Relaxed structures: F-43m BN(110) on P-3m1 SnS2(0001)

5 cells of BN(110) on 4 of SnS2(0001), with [001] along [11-20]; the film is strained by +1.5% and −0.6% in the plane and −0.1% along its normal. The learned potential PET-MAD placed the film on the substrate, for up to three pairs of terminations. DFT then relaxed up to 6 Å on each side of the interface, with the rest of the substrate held and the rest of the film rigid, and the same atoms of each slab alone.

The interface (55 B, 55 N, 32 S and 16 Sn atoms), relaxed in r2SCAN+rVV10:
158
Lattice="3.6639 0 0 0 12.6923 0 0 0 50.4" pbc="T T F"
S 1.834 1.06 6.948
S 0.002 4.234 6.948
S 1.834 7.406 6.948
S 0.002 10.58 6.948
Sn 0.002 0.003 8.412
Sn 1.834 3.176 8.412
Sn 0.002 6.349 8.412
Sn 1.834 9.522 8.412
S 0 2.118 9.875
S 1.832 5.291 9.875
S 0 8.465 9.875
S 1.832 11.638 9.875
S 1.832 1.058 12.872
S 0 4.231 12.872
S 1.832 7.404 12.872
S 0 10.577 12.872
Sn 0 0 14.336
Sn 1.832 3.173 14.336
Sn 0 6.346 14.336
Sn 1.832 9.519 14.336
S 0 2.115 15.8
S 1.832 5.288 15.8
S 0 8.461 15.8
S 1.832 11.635 15.8
S 1.832 1.058 18.8
S 0 4.231 18.8
S 1.832 7.404 18.8
S 0 10.577 18.8
Sn 0 0 20.264
Sn 1.832 3.173 20.264
Sn 0 6.346 20.264
Sn 1.832 9.519 20.264
S 0 2.115 21.728
S 1.832 5.288 21.728
S 0 8.461 21.728
S 1.832 11.635 21.728
S 1.799 1.052 24.724
S 3.653 4.236 24.725
S 1.796 7.389 24.729
S 3.651 10.576 24.724
Sn 3.64 0.002 26.193
Sn 1.811 3.174 26.18
Sn 3.636 6.345 26.202
Sn 1.81 9.511 26.175
S 3.627 2.128 27.642
S 3.626 8.461 27.647
S 1.817 5.286 27.665
S 1.823 11.633 27.651
N 0.683 1.44 30.794
N 0.678 3.978 30.783
N 0.68 6.521 30.784
N 0.682 9.062 30.795
N 0.677 11.596 30.796
B 1.353 0.172 30.994
B 1.355 2.711 30.99
B 1.354 5.248 30.979
B 1.353 7.79 30.99
B 1.355 10.329 30.995
N 2.472 0.174 32.011
B 3.359 1.441 31.989
N 2.473 2.71 32.007
B 3.356 3.98 31.983
N 2.471 5.25 32.003
B 3.358 6.519 31.984
N 2.472 7.788 32.006
B 3.356 9.059 31.989
N 2.474 10.33 32.011
B 3.358 11.598 31.992
B 1.528 0.172 33.333
N 0.62 1.443 33.322
B 1.529 2.713 33.33
N 0.617 3.982 33.318
B 1.529 5.249 33.329
N 0.619 6.518 33.319
B 1.529 7.787 33.331
N 0.618 9.055 33.321
B 1.529 10.324 33.332
N 0.619 11.593 33.323
N 2.455 0.173 34.586
B 3.372 1.443 34.586
N 2.455 2.712 34.586
B 3.372 3.981 34.586
N 2.455 5.25 34.586
B 3.372 6.52 34.586
N 2.455 7.789 34.586
B 3.372 9.058 34.586
N 2.455 10.327 34.586
B 3.372 11.596 34.586
B 1.54 0.173 35.861
N 0.624 1.443 35.861
B 1.54 2.712 35.861
N 0.624 3.981 35.861
B 1.54 5.25 35.861
N 0.624 6.52 35.861
B 1.54 7.789 35.861
N 0.624 9.058 35.861
B 1.54 10.327 35.861
N 0.624 11.596 35.861
N 2.455 0.173 37.136
B 3.372 1.443 37.136
N 2.455 2.712 37.136
B 3.372 3.981 37.136
N 2.455 5.25 37.136
B 3.372 6.52 37.136
N 2.455 7.789 37.136
B 3.372 9.058 37.136
N 2.455 10.327 37.136
B 3.372 11.596 37.136
B 1.54 0.173 38.411
N 0.624 1.443 38.411
B 1.54 2.712 38.411
N 0.624 3.981 38.411
B 1.54 5.25 38.411
N 0.624 6.52 38.411
B 1.54 7.789 38.411
N 0.624 9.058 38.411
B 1.54 10.327 38.411
N 0.624 11.596 38.411
N 2.455 0.173 39.686
B 3.372 1.443 39.686
N 2.455 2.712 39.686
B 3.372 3.981 39.686
N 2.455 5.25 39.686
B 3.372 6.52 39.686
N 2.455 7.789 39.686
B 3.372 9.058 39.686
N 2.455 10.327 39.686
B 3.372 11.596 39.686
B 1.535 0.174 40.933
N 0.622 1.443 40.95
B 1.535 2.712 40.933
N 0.622 3.981 40.95
B 1.535 5.251 40.933
N 0.622 6.52 40.95
B 1.535 7.789 40.933
N 0.622 9.058 40.95
B 1.535 10.328 40.933
N 0.622 11.597 40.95
N 2.478 0.174 42.259
B 3.366 1.443 42.275
N 2.478 2.712 42.259
B 3.366 3.982 42.275
N 2.478 5.251 42.259
B 3.366 6.52 42.275
N 2.478 7.789 42.259
B 3.366 9.058 42.275
N 2.478 10.328 42.259
B 3.366 11.597 42.275
B 1.348 0.174 43.265
B 1.348 2.712 43.265
B 1.348 5.251 43.265
B 1.348 7.789 43.265
B 1.348 10.328 43.265
N 0.684 1.443 43.483
N 0.684 3.982 43.483
N 0.684 6.52 43.483
N 0.684 9.059 43.483
N 0.684 11.597 43.483

The strained slab of F-43m BN(110) alone (55 B and 55 N atoms), relaxed in r2SCAN+rVV10:
110
Lattice="3.6639 0 0 0 12.6923 0 0 0 25.92" pbc="T T F"
N 0.666 1.435 6.608
N 0.669 3.975 6.608
N 0.67 6.514 6.608
N 0.669 9.052 6.611
N 0.664 11.59 6.611
B 1.339 0.166 6.815
B 1.339 2.704 6.813
B 1.342 5.244 6.812
B 1.343 7.783 6.812
B 1.341 10.322 6.814
N 2.461 0.167 7.831
B 3.346 1.436 7.81
N 2.459 2.705 7.829
B 3.346 3.973 7.808
N 2.462 5.244 7.829
B 3.349 6.513 7.809
N 2.462 7.781 7.83
B 3.346 9.052 7.81
N 2.461 10.321 7.831
B 3.347 11.591 7.816
N 0.612 1.44 9.145
N 0.607 3.979 9.143
N 0.609 6.518 9.146
N 0.611 9.053 9.144
N 0.611 11.595 9.149
B 1.52 0.169 9.155
B 1.519 2.711 9.155
B 1.519 5.248 9.154
B 1.521 7.784 9.155
B 1.519 10.325 9.155
N 2.447 0.169 10.41
B 3.363 1.439 10.41
N 2.447 2.708 10.41
B 3.363 3.977 10.41
N 2.447 5.246 10.41
B 3.363 6.516 10.41
N 2.447 7.785 10.41
B 3.363 9.054 10.41
N 2.447 10.323 10.41
B 3.363 11.592 10.41
B 1.531 0.169 11.685
N 0.615 1.439 11.685
B 1.531 2.708 11.685
N 0.615 3.977 11.685
B 1.531 5.246 11.685
N 0.615 6.516 11.685
B 1.531 7.785 11.685
N 0.615 9.054 11.685
B 1.531 10.323 11.685
N 0.615 11.592 11.685
N 2.447 0.169 12.96
B 3.363 1.439 12.96
N 2.447 2.708 12.96
B 3.363 3.977 12.96
N 2.447 5.246 12.96
B 3.363 6.516 12.96
N 2.447 7.785 12.96
B 3.363 9.054 12.96
N 2.447 10.323 12.96
B 3.363 11.592 12.96
B 1.531 0.169 14.235
N 0.615 1.439 14.235
B 1.531 2.708 14.235
N 0.615 3.977 14.235
B 1.531 5.246 14.235
N 0.615 6.516 14.235
B 1.531 7.785 14.235
N 0.615 9.054 14.235
B 1.531 10.323 14.235
N 0.615 11.592 14.235
N 2.447 0.169 15.51
B 3.363 1.439 15.51
N 2.447 2.708 15.51
B 3.363 3.977 15.51
N 2.447 5.246 15.51
B 3.363 6.516 15.51
N 2.447 7.785 15.51
B 3.363 9.054 15.51
N 2.447 10.323 15.51
B 3.363 11.592 15.51
B 1.527 0.17 16.758
N 0.613 1.439 16.774
B 1.527 2.708 16.758
N 0.613 3.977 16.774
B 1.527 5.247 16.758
N 0.613 6.516 16.774
B 1.527 7.785 16.758
N 0.613 9.054 16.774
B 1.527 10.323 16.758
N 0.613 11.593 16.774
N 2.47 0.17 18.084
B 3.357 1.439 18.099
N 2.47 2.708 18.084
B 3.357 3.977 18.099
N 2.47 5.247 18.084
B 3.357 6.516 18.099
N 2.47 7.785 18.084
B 3.357 9.054 18.099
N 2.47 10.323 18.084
B 3.357 11.593 18.099
B 1.34 0.17 19.09
B 1.34 2.708 19.09
B 1.34 5.247 19.09
B 1.34 7.785 19.09
B 1.34 10.324 19.09
N 0.675 1.439 19.308
N 0.675 3.978 19.308
N 0.675 6.516 19.308
N 0.675 9.055 19.308
N 0.675 11.593 19.308
